Relaxed surfaces of Hf2Si (I4/mcm)

Miller indices refer to the conventional cell with roughly a = 6.5 Å, c = 5.2 Å. A slab's termination, or an adsorbate's site, needn't be the most stable one. Unless it was free, the lattice is the bulk crystal's, which may come from another functional.

A (213) slab (28 Hf and 14 Si atoms), relaxed in r2SCAN:
42
Lattice="5.3084 0 0 1.2597 14.09 0 0 0 25.3152" pbc="T T F"
Hf 1.98 2.477 7.693
Si 0.628 0.154 7.784
Hf 4.536 13.475 7.871
Si 0.66 4.712 8.419
Hf 3.329 5.458 8.73
Hf 4.566 2.302 8.96
Hf 1.97 11.773 9.109
Si 6 9.357 9.202
Hf 3.348 8.588 9.26
Si 5.951 13.905 10.128
Hf 2.037 0.646 10.233
Hf 0.74 6.821 10.245
Hf 4.557 11.518 10.395
Hf 2.063 3.534 10.62
Si 4.718 4.392 10.782
Si 4.715 8.978 11.57
Hf 2.073 9.843 11.658
Hf 3.303 6.587 11.766
Hf 4.799 1.867 11.964
Hf 2.015 12.692 12.193
Si 4.675 13.529 12.331
Si 3.422 4.051 12.984
Hf 0.774 4.888 13.123
Hf 2.039 1.623 13.351
Hf 4.794 10.993 13.549
Hf 0.716 7.737 13.658
Si 3.382 8.602 13.745
Si 3.379 13.188 14.533
Hf 6.035 14.046 14.695
Hf 3.54 6.062 14.92
Hf 4.8 2.844 15.082
Hf 2.049 10.759 15.07
Si 2.146 3.675 15.187
Si 2.098 8.223 16.113
Hf 4.749 8.992 16.055
Hf 0.818 5.807 16.206
Hf 2.271 1.188 16.356
Hf 4.769 12.122 16.585
Si 2.129 12.869 16.896
Hf 3.561 4.105 17.445
Si 0.902 3.336 17.531
Hf 4.857 1.013 17.622

A (213) slab (28 Hf and 14 Si atoms), relaxed in r2SCAN:
42
Lattice="5.3084 0 0 1.2597 14.09 0 0 0 24.6598" pbc="T T F"
Si 1.81 0.543 7.514
Hf 4.531 1.365 7.76
Hf 1.748 12.319 7.92
Hf 3.254 7.465 8.113
Hf 4.574 4.4 8.217
Si 1.909 5.169 8.163
Si 1.922 9.705 8.784
Hf 4.551 10.495 9.178
Hf 1.985 2.647 9.278
Hf 5.844 7.293 9.392
Hf 4.576 13.396 9.55
Si 0.672 0.219 9.726
Si 0.648 4.77 10.52
Hf 3.304 5.628 10.625
Hf 4.555 2.381 10.762
Hf 2.027 11.744 10.798
Hf 3.295 8.509 11.022
Si 5.942 9.341 11.25
Si 5.931 13.914 11.948
Hf 2.033 0.683 12.087
Hf 4.553 11.503 12.25
Hf 0.755 6.801 12.409
Hf 2.015 3.532 12.573
Si 4.686 4.39 12.712
Si 4.675 8.963 13.41
Hf 2.014 9.795 13.638
Hf 4.802 1.833 13.898
Hf 3.281 6.56 13.862
Hf 2.004 12.676 14.034
Si 4.661 13.534 14.14
Si 3.377 3.995 14.934
Hf 0.733 4.908 15.109
Hf 4.773 11.011 15.268
Hf 2.064 1.567 15.382
Hf 0.758 7.809 15.481
Si 3.386 8.599 15.876
Hf 6.042 13.904 16.442
Hf 2.055 10.839 16.547
Si 3.399 13.135 16.497
Hf 3.561 5.985 16.739
Hf 4.826 2.849 16.9
Si 2.239 3.671 17.146

A (310) slab (20 Hf and 10 Si atoms), relaxed in r2SCAN:
30
Lattice="5.1719 0 0 2.586 10.3663 0 0 0 24.0656" pbc="T T F"
Hf 2.586 10.009 7.643
Hf 2.586 6.502 7.691
Si 1.327 4.07 7.918
Si 3.845 4.07 7.918
Hf 2.586 1.602 8.202
Hf 5.172 8.622 8.352
Hf 5.172 5.91 9.53
Hf 5.172 2.428 9.645
Si 3.873 10.364 9.993
Si 6.471 10.364 9.993
Hf 2.586 7.906 10.212
Hf 2.586 4.419 10.379
Hf 2.586 1.795 11.638
Hf 5.172 8.675 11.786
Si 3.898 6.22 12.033
Si 6.446 6.22 12.033
Hf 5.172 3.765 12.279
Hf 5.172 0.278 12.428
Hf 2.586 8.02 13.687
Hf 2.586 4.534 13.854
Si 1.299 2.076 14.073
Si 3.873 2.076 14.073
Hf 5.172 10.012 14.421
Hf 5.172 6.53 14.536
Hf 5.172 3.817 15.713
Hf 5.172 0.471 15.864
Si 3.845 8.369 16.148
Si 6.499 8.369 16.148
Hf 2.586 2.431 16.423
Hf 2.586 5.937 16.374
